Relaxed crystal structures

K3AuHg2Pb2 (C2/m), relaxed in r2SCAN+rVV10:
{"group": "C2/m", "cell": {"a": 10.951, "b": 6.251, "c": 8.385, "beta": 115.01}, "sites": [["K", "2d", 0, 0.5, 0.5], ["K", "4i", 0.0746, 0, 0.2426], ["Au", "2b", 0, 0.5, 0], ["Hg", "4e", 0.25, 0.25, 0], ["Pb", "4i", 0.7567, 0, 0.2954]]}

K3Au3Bi2 (I-43m), relaxed in r2SCAN+rVV10:
{"group": "I-43m", "cell": {"a": 9.85}, "sites": [["K", "12d", 0.25, 0.5, 0], ["Au", "12e", 0.2386, 0, 0], ["Bi", "8c", 0.1975, 0.1975, 0.1975]]}

K3Au3PbPo (R3m), relaxed in r2SCAN+rVV10:
{"group": "R3m", "cell": {"a": 6.129, "c": 22.443}, "sites": [["K", "3a", 0, 0, 0.5], ["K", "3a", 0, 0, 0.0705], ["K", "3a", 0, 0, 0.9184], ["Au", "9b", 0.5095, 0.4905, -0.0118], ["Pb", "3a", 0, 0, 0.2333], ["Po", "3a", 0, 0, 0.7659]]}

K3Au3Bi2 (Pmmn), relaxed in r2SCAN+rVV10:
{"group": "Pmmn", "origin": 2, "cell": {"a": 8.823, "b": 10.186, "c": 5.918}, "sites": [["K", "2b", 0.25, 0.75, 0.7976], ["K", "4f", 0.4436, 0.25, 0.68], ["Au", "4c", 0, 0, 0], ["Au", "2a", 0.25, 0.25, 0.2191], ["Bi", "4e", 0.25, -0.0139, 0.2758]]}
